Relaxed crystal structures

TiOCl2 (C2/m), relaxed in r2SCAN+rVV10:
{"group": "C2/m", "cell": {"a": 11.104, "b": 3.743, "c": 7.983, "beta": 112.8}, "sites": [["Ti", "4i", 0.1871, 0, 0.0937], ["O", "4i", 0.3003, 0, 0.9516], ["Cl", "4i", 0.0158, 0, 0.2019], ["Cl", "4i", 0.3296, 0, 0.3753]]}

TiOBr2 (C2/m), relaxed in r2SCAN+rVV10:
{"group": "C2/m", "cell": {"a": 11.737, "b": 3.775, "c": 8.505, "beta": 113.39}, "sites": [["Ti", "4i", 0.1884, 0, 0.0827], ["O", "4i", 0.297, 0, 0.9544], ["Br", "4i", 0.0178, 0, 0.2012], ["Br", "4i", 0.3297, 0, 0.3721]]}

SnOBr2 (C2/m), relaxed in r2SCAN+rVV10:
{"group": "C2/m", "cell": {"a": 11.981, "b": 3.961, "c": 8.773, "beta": 112.34}, "sites": [["Sn", "4i", 0.1887, 0, 0.0977], ["O", "4i", 0.2998, 0, 0.959], ["Br", "4i", 0.0149, 0, 0.2061], ["Br", "4i", 0.3402, 0, 0.3845]]}

PoOCl2 (P21/m), relaxed in r2SCAN+rVV10:
{"group": "P2_1/m", "cell": {"a": 6.004, "b": 4.125, "c": 8.508, "beta": 110.26}, "sites": [["Po", "2e", 0.1552, 0.25, 0.8997], ["O", "2e", 0.9267, 0.25, 0.0428], ["Cl", "2e", 0.5527, 0.25, 0.2026], ["Cl", "2e", 0.8333, 0.25, 0.6292]]}

PoOBr2 (P21/m), relaxed in r2SCAN+rVV10:
{"group": "P2_1/m", "cell": {"a": 6.231, "b": 4.149, "c": 9.128, "beta": 111.84}, "sites": [["Po", "2e", 0.1483, 0.25, 0.907], ["O", "2e", 0.9272, 0.25, 0.0385], ["Br", "2e", 0.5694, 0.25, 0.2071], ["Br", "2e", 0.8191, 0.25, 0.6292]]}

PoOBr2 (Cmcm), relaxed in r2SCAN+rVV10:
{"group": "Cmcm", "cell": {"a": 5.603, "b": 18.588, "c": 4.072}, "sites": [["Po", "4c", 0, 0.0819, 0.25], ["O", "4c", 0, 0.9647, 0.25], ["Br", "4c", 0, 0.8017, 0.25], ["Br", "4c", 0, 0.594, 0.25]]}

PoOBr2 (C2/m), relaxed in r2SCAN+rVV10:
{"group": "C2/m", "cell": {"a": 13.29, "b": 4.256, "c": 8.683, "beta": 113.41}, "sites": [["Po", "4i", 0.1801, 0, 0.089], ["O", "4i", 0.2902, 0, 0.9566], ["Br", "4i", 0.0164, 0, 0.2329], ["Br", "4i", 0.3357, 0, 0.3897]]}

TiOBr2 (C2), relaxed in r2SCAN+rVV10:
{"group": "C2", "cell": {"a": 18.966, "b": 3.772, "c": 9.205, "beta": 127.8}, "sites": [["Ti", "2a", 0, 0.06, 0], ["O", "2a", 0, 0.509, 0], ["Ti", "4c", 0.23, 0.0004, 0.1007], ["O", "4c", 0.268, 0.0004, 0.9425], ["Br", "4c", 0.1645, 0.0024, 0.2803], ["Br", "4c", 0.0585, -0.0013, 0.8143], ["Br", "4c", 0.369, -0.0001, 0.3987]]}

PoOI2 (P21/m), relaxed in r2SCAN+rVV10:
{"group": "P2_1/m", "cell": {"a": 6.605, "b": 4.212, "c": 9.848, "beta": 112}, "sites": [["Po", "2e", 0.1404, 0.25, 0.9145], ["O", "2e", 0.9296, 0.25, 0.0359], ["I", "2e", 0.5795, 0.25, 0.2076], ["I", "2e", 0.8124, 0.25, 0.6272]]}

BiOBr2 (I4/mmm), relaxed in r2SCAN+rVV10:
{"group": "I4/mmm", "cell": {"a": 3.912, "c": 28.732}, "sites": [["Bi", "4e", 0, 0, 0.2934], ["O", "4d", 0, 0.5, 0.25], ["Br", "4e", 0, 0, 0.1522], ["Br", "4e", 0, 0, 0.0401]]}

TeOBr2 (P21/m), relaxed in r2SCAN+D4:
{"group": "P2_1/m", "cell": {"a": 6.165, "b": 4.058, "c": 8.826, "beta": 109.57}, "sites": [["Te", "2e", 0.1517, 0.25, 0.9124], ["O", "2e", 0.932, 0.25, 0.04], ["Br", "2e", 0.568, 0.25, 0.2152], ["Br", "2e", 0.8471, 0.25, 0.6398]]}

TeOBr2 (P21/m), relaxed in r2SCAN+rVV10:
{"group": "P2_1/m", "cell": {"a": 6.133, "b": 4.051, "c": 8.758, "beta": 109.4}, "sites": [["Te", "2e", 0.1526, 0.25, 0.9115], ["O", "2e", 0.9314, 0.25, 0.0403], ["Br", "2e", 0.5654, 0.25, 0.217], ["Br", "2e", 0.847, 0.25, 0.6372]]}

TiOBr2 (C2/m), relaxed in HSE06+D3:
{"group": "C2/m", "cell": {"a": 11.627, "b": 3.748, "c": 8.411, "beta": 113.57}, "sites": [["Ti", "4i", 0.1886, 0, 0.0834], ["O", "4i", 0.2969, 0, 0.9542], ["Br", "4i", 0.0183, 0, 0.2022], ["Br", "4i", 0.3302, 0, 0.3743]]}
